Relaxed structures: Cmcm ScSi(010) on I4/mcm CuAl2(110)

4 cells of ScSi(010) on 3 of CuAl2(110), with [102] along [1-13]; the film is strained by +4.8% and −0.5% in the plane and −0.6% along its normal. The learned potential PET-MAD placed the film on the substrate, for up to three pairs of terminations. DFT then relaxed up to 6 Å on each side of the interface, with the rest of the substrate held and the rest of the film rigid, and the same atoms of each slab alone.

The interface (36 Al, 18 Cu, 24 Sc and 24 Si atoms), relaxed in r2SCAN+rVV10:
102
Lattice="7.1868 4.2355 0 -7.1868 4.2355 0 0 0 38.4" pbc="T T F"
Al -0.008 0.748 6.606
Al -4.796 3.498 6.604
Al -0.005 3.498 6.604
Al 4.786 3.497 6.604
Al -2.404 4.984 6.606
Al 2.387 4.984 6.606
Al -2.4 2.121 7.855
Al 2.391 2.121 7.855
Al -0.004 6.357 7.855
Cu -5.992 4.241 8.74
Cu -3.597 4.24 8.742
Cu -1.201 4.241 8.74
Cu 1.194 4.24 8.742
Cu 3.59 4.241 8.74
Cu 5.985 4.24 8.742
Al -0.005 2.123 9.443
Al -2.401 6.359 9.443
Al 2.39 6.359 9.443
Al -2.398 3.469 10.836
Al 2.393 3.469 10.836
Al -4.794 5.017 10.838
Al -0.003 5.017 10.838
Al 4.788 5.017 10.838
Al -0.002 7.705 10.836
Al 0 2.118 12.163
Al -2.396 6.353 12.163
Al 2.396 6.353 12.163
Cu -1.206 4.227 12.919
Cu 3.604 4.245 12.919
Cu -5.988 4.236 12.968
Cu -3.603 4.228 12.967
Cu 1.198 4.237 12.968
Cu 6 4.246 12.968
Al 2.404 2.128 13.724
Al -0.006 6.345 13.725
Al -2.395 2.119 13.754
Al 0.012 3.49 15.041
Al 4.775 3.484 15.041
Al -2.371 4.988 15.041
Al 2.39 4.978 15.043
Al -0.019 0.719 15.114
Al -4.765 3.513 15.112
Al 2.371 2.126 16.45
Al -2.388 2.118 16.461
Al 0.039 6.346 16.451
Cu 3.54 4.206 17.055
Cu -1.13 4.267 17.056
Cu -5.982 4.236 17.181
Cu 5.955 4.196 17.29
Cu -3.546 4.276 17.278
Al -0.039 2.087 17.702
Al 2.451 6.387 17.706
Cu 1.206 4.237 17.839
Al -2.39 6.352 17.845
Sc 2.187 1.613 19.474
Sc 0.219 6.842 19.474
Sc -1.532 3.741 19.612
Sc 3.934 4.715 19.614
Si -0.554 1.075 20.09
Si -4.229 3.144 20.098
Si 1.201 4.228 20.207
Si -2.391 6.346 20.315
Si 0.305 2.634 21.742
Si 2.099 5.82 21.744
Si 5.715 3.73 21.75
Si -3.311 4.726 21.751
Sc -5.985 4.228 22.225
Sc -2.391 2.11 22.251
Sc 2.99 3.168 22.275
Sc -0.587 5.286 22.275
Sc 0.304 2.639 24.478
Sc 5.694 3.698 24.478
Sc -3.29 4.756 24.478
Sc 2.1 5.815 24.478
Si -2.391 2.11 25.024
Si 2.999 3.169 25.024
Si -5.984 4.227 25.024
Si -0.594 5.286 25.024
Si 2.101 1.579 26.627
Si -1.493 3.697 26.627
Si 3.897 4.756 26.627
Si 0.304 6.874 26.627
Sc -0.594 1.05 27.173
Sc -4.188 3.167 27.173
Sc 1.202 4.226 27.173
Sc -2.391 6.344 27.173
Sc 2.097 1.579 29.355
Sc -1.497 3.697 29.355
Sc 3.894 4.756 29.355
Sc 0.3 6.874 29.355
Si -0.599 1.052 29.923
Si -4.193 3.17 29.923
Si 1.197 4.229 29.923
Si -2.396 6.347 29.923
Si 0.3 2.64 31.525
Si 5.69 3.699 31.525
Si -3.294 4.758 31.525
Si 2.096 5.817 31.525
Sc -2.396 2.112 31.913
Sc 2.994 3.171 31.913
Sc -5.99 4.229 31.913
Sc -0.6 5.288 31.913

The strained slab of Cmcm ScSi(010) alone (24 Sc and 24 Si atoms), relaxed in r2SCAN+rVV10:
48
Lattice="7.1868 4.2355 0 -7.1868 4.2355 0 0 0 25.6" pbc="T T F"
Sc 2.106 1.58 6.683
Sc -1.487 3.698 6.683
Sc 3.903 4.757 6.683
Sc 0.31 6.874 6.683
Si -0.589 1.05 7.035
Si -4.182 3.168 7.035
Si 1.208 4.227 7.035
Si -2.386 6.345 7.035
Si 0.31 2.638 8.691
Si 5.7 3.697 8.691
Si -3.284 4.756 8.691
Si 2.106 5.815 8.691
Sc -2.385 2.109 9.248
Sc 3.005 3.168 9.248
Sc -5.979 4.227 9.248
Sc -0.589 5.286 9.248
Sc 0.31 2.638 11.453
Sc 5.7 3.697 11.453
Sc -3.283 4.756 11.453
Sc 2.107 5.814 11.453
Si -2.385 2.109 11.999
Si 3.005 3.168 11.999
Si -5.978 4.226 11.999
Si -0.588 5.285 11.999
Si 2.107 1.579 13.602
Si -1.486 3.696 13.602
Si 3.904 4.755 13.602
Si 0.31 6.873 13.602
Sc -0.588 1.049 14.148
Sc -4.181 3.166 14.148
Sc 1.209 4.225 14.148
Sc -2.385 6.343 14.148
Sc 2.103 1.579 16.33
Sc -1.49 3.696 16.33
Sc 3.9 4.755 16.33
Sc 0.307 6.873 16.33
Si -0.593 1.051 16.898
Si -4.186 3.169 16.898
Si 1.204 4.228 16.898
Si -2.39 6.346 16.898
Si 0.306 2.639 18.5
Si 5.696 3.698 18.5
Si -3.287 4.757 18.5
Si 2.103 5.816 18.5
Sc -2.39 2.111 18.888
Sc 3 3.17 18.888
Sc -5.983 4.229 18.888
Sc -0.593 5.287 18.888

The interface (36 Al, 18 Cu, 24 Sc and 24 Si atoms), relaxed in r2SCAN+rVV10:
102
Lattice="7.1868 4.2355 0 -7.1868 4.2355 0 0 0 38.4" pbc="T T F"
Al -0.003 2.121 6.573
Al -2.399 6.357 6.573
Al 2.392 6.357 6.573
Cu -5.989 4.237 7.012
Cu -3.593 4.236 7.008
Cu -1.198 4.237 7.012
Cu 1.199 4.236 7.008
Cu 3.593 4.237 7.012
Cu 5.99 4.236 7.008
Al -2.396 2.119 7.721
Al 2.395 2.119 7.721
Al 0 6.355 7.721
Al -0.001 0.754 9.114
Al -4.793 3.489 9.113
Al -0.002 3.489 9.113
Al 4.79 3.489 9.113
Al -2.397 4.99 9.114
Al 2.394 4.99 9.114
Al -2.395 2.118 10.448
Al 2.396 2.118 10.448
Al 0 6.354 10.448
Cu -5.989 4.236 11.2
Cu -3.593 4.236 11.2
Cu -1.198 4.236 11.2
Cu 1.198 4.236 11.2
Cu 3.593 4.236 11.2
Cu 5.989 4.236 11.2
Al 0 2.118 11.969
Al -2.396 6.353 11.969
Al 2.396 6.353 11.969
Al -2.397 3.479 13.325
Al 2.4 3.46 13.308
Al -4.795 5.015 13.307
Al 0.004 4.996 13.324
Al 4.801 5.028 13.317
Al -0.008 7.682 13.318
Al 0.001 2.11 14.71
Al -2.393 6.367 14.711
Al 2.397 6.357 14.787
Cu -5.979 4.249 15.374
Cu -1.196 4.237 15.41
Cu 3.585 4.229 15.372
Cu 5.989 4.239 15.445
Cu 1.193 4.176 15.457
Cu -3.588 4.302 15.454
Al -2.4 2.156 16.395
Al 0.005 6.327 16.395
Al 2.395 2.122 16.637
Al -0.043 0.738 17.487
Al -4.837 3.432 17.494
Al 4.824 3.5 17.491
Al 2.445 5.059 17.483
Al 0.066 3.488 17.63
Al -2.449 4.991 17.614
Sc -2.128 2.651 19.476
Sc -0.292 5.866 19.473
Sc 3.215 3.618 19.743
Sc -5.636 4.901 19.74
Si 5.977 4.258 20.045
Si 2.383 6.378 20.089
Si 0.525 3.244 20.224
Si -2.945 5.273 20.215
Si -0.342 1.603 21.74
Si -3.895 3.699 21.741
Si 1.475 4.821 21.743
Si -2.079 6.913 21.738
Sc 2.382 2.142 22.312
Sc -1.211 4.259 22.275
Sc 4.178 5.308 22.254
Sc 0.588 7.447 22.254
Sc -0.312 1.612 24.485
Sc -3.905 3.73 24.485
Sc 1.485 4.789 24.485
Sc -2.109 6.907 24.485
Si 2.384 2.142 25.031
Si -1.21 4.26 25.031
Si 4.18 5.319 25.031
Si 0.587 7.437 25.031
Si -2.108 2.671 26.634
Si 3.282 3.73 26.634
Si -5.702 4.789 26.634
Si -0.312 5.848 26.634
Sc 0.587 3.2 27.18
Sc 5.977 4.259 27.18
Sc -3.007 5.317 27.18
Sc 2.384 6.376 27.18
Sc -2.112 2.671 29.362
Sc 3.278 3.73 29.362
Sc -5.706 4.789 29.362
Sc -0.315 5.848 29.362
Si 0.582 3.203 29.93
Si 5.972 4.261 29.93
Si -3.012 5.32 29.93
Si 2.379 6.379 29.93
Si -0.316 1.614 31.532
Si -3.909 3.732 31.532
Si 1.481 4.79 31.532
Si -2.112 6.908 31.532
Sc 2.378 2.144 31.92
Sc -1.215 4.262 31.92
Sc 4.175 5.321 31.92
Sc 0.582 7.439 31.92
